Relaxed crystal structures

Mn2PtTe (Cmme), relaxed in r2SCAN:
{"group": "Cmme", "cell": {"a": 5.755, "b": 6.278, "c": 9.872}, "sites": [["Mn", "8l", 0.25, 0, 0.1668], ["Pt", "4g", 0, 0.25, 0.0018], ["Te", "4g", 0, 0.25, 0.656]]}

Mn2NiTe (Cmme), relaxed in r2SCAN:
{"group": "Cmme", "cell": {"a": 5.538, "b": 6.093, "c": 9.652}, "sites": [["Mn", "8l", 0.25, 0, 0.1542], ["Ni", "4g", 0, 0.25, 0.0031], ["Te", "4g", 0, 0.25, 0.3389]]}

Mn2IrTe (P4/nmm), relaxed in r2SCAN:
{"group": "P4/nmm", "origin": 1, "cell": {"a": 3.994, "c": 10.231}, "sites": [["Mn", "4f", 0, 0, 0.1695], ["Ir", "2c", 0, 0.5, 0.0008], ["Te", "2c", 0, 0.5, 0.3488]]}

Mn4Ir2TlTe2 (I4/mmm), relaxed in r2SCAN:
{"group": "I4/mmm", "cell": {"a": 4.161, "c": 22.288}, "sites": [["Tl", "2a", 0, 0, 0], ["Mn", "8g", 0, 0.5, 0.1774], ["Ir", "4e", 0, 0, 0.2503], ["Te", "4e", 0, 0, 0.406]]}

Mn4Os2TlTe2 (I4/mmm), relaxed in r2SCAN:
{"group": "I4/mmm", "cell": {"a": 3.951, "c": 23.382}, "sites": [["Tl", "2a", 0, 0, 0], ["Mn", "8g", 0, 0.5, 0.1752], ["Os", "4e", 0, 0, 0.2506], ["Te", "4e", 0, 0, 0.4051]]}

Mn4Ru2TlTe2 (I4/mmm), relaxed in r2SCAN:
{"group": "I4/mmm", "cell": {"a": 3.989, "c": 23.108}, "sites": [["Tl", "2a", 0, 0, 0], ["Mn", "8g", 0, 0.5, 0.1761], ["Ru", "4e", 0, 0, 0.251], ["Te", "4e", 0, 0, 0.4051]]}

KMn4Ru2Te2 (I4/mmm), relaxed in r2SCAN:
{"group": "I4/mmm", "cell": {"a": 4.016, "c": 22.985}, "sites": [["K", "2a", 0, 0, 0], ["Mn", "8g", 0, 0.5, 0.1761], ["Ru", "4e", 0, 0, 0.2513], ["Te", "4e", 0, 0, 0.4049]]}

Mn2RuTlTe (P4/nmm), relaxed in r2SCAN:
{"group": "P4/nmm", "origin": 1, "cell": {"a": 3.994, "c": 13.294}, "sites": [["Mn", "4f", 0, 0, 0.1285], ["Ru", "2c", 0, 0.5, 0.0015], ["Te", "2c", 0, 0.5, 0.2702], ["Tl", "2c", 0, 0.5, 0.5694]]}

Mn4Ru2PbTe2 (I4/mmm), relaxed in r2SCAN:
{"group": "I4/mmm", "cell": {"a": 3.946, "c": 23.149}, "sites": [["Pb", "2a", 0, 0, 0], ["Mn", "8g", 0, 0.5, 0.175], ["Ru", "4e", 0, 0, 0.2504], ["Te", "4e", 0, 0, 0.4092]]}

Mn4Ru2TlTe2 (P4/mmm), relaxed in r2SCAN:
{"group": "P4/mmm", "cell": {"a": 3.962, "c": 11.667}, "sites": [["Tl", "1a", 0, 0, 0], ["Mn", "4i", 0, 0.5, 0.3508], ["Ru", "1b", 0, 0, 0.5], ["Ru", "1d", 0.5, 0.5, 0.5], ["Te", "2h", 0.5, 0.5, 0.1883]]}

Mn4Ru2TlTe2 (P4/nmm), relaxed in r2SCAN:
{"group": "P4/nmm", "origin": 1, "cell": {"a": 4.04, "c": 23.133}, "sites": [["Mn", "2a", 0, 0, 0], ["Mn", "4f", 0, 0, 0.1453], ["Mn", "2b", 0, 0, 0.5], ["Ru", "2c", 0, 0.5, 0.0731], ["Ru", "2c", 0, 0.5, 0.9273], ["Te", "2c", 0, 0.5, 0.2288], ["Te", "2c", 0, 0.5, 0.4231], ["Tl", "2c", 0, 0.5, 0.6926]]}

Mn5Ir2PtTe2 (P4/nmm), relaxed in r2SCAN:
{"group": "P4/nmm", "origin": 1, "cell": {"a": 4.001, "c": 24.339}, "sites": [["Mn", "4f", 0, 0, 0.0756], ["Mn", "4f", 0, 0, 0.2189], ["Mn", "2b", 0, 0, 0.5], ["Pt", "2c", 0, 0.5, 0.0001], ["Ir", "2c", 0, 0.5, 0.1497], ["Ir", "2c", 0, 0.5, 0.8514], ["Te", "2c", 0, 0.5, 0.294], ["Te", "2c", 0, 0.5, 0.5732]]}

Mn5Ir2PtTe2 (P4/nmm), relaxed in PBE:
{"group": "P4/nmm", "origin": 1, "cell": {"a": 3.913, "c": 25.203}, "sites": [["Mn", "4f", 0, 0, 0.0748], ["Mn", "4f", 0, 0, 0.2159], ["Mn", "2b", 0, 0, 0.5], ["Pt", "2c", 0, 0.5, 0.0003], ["Ir", "2c", 0, 0.5, 0.1476], ["Ir", "2c", 0, 0.5, 0.8527], ["Te", "2c", 0, 0.5, 0.2885], ["Te", "2c", 0, 0.5, 0.5709]]}
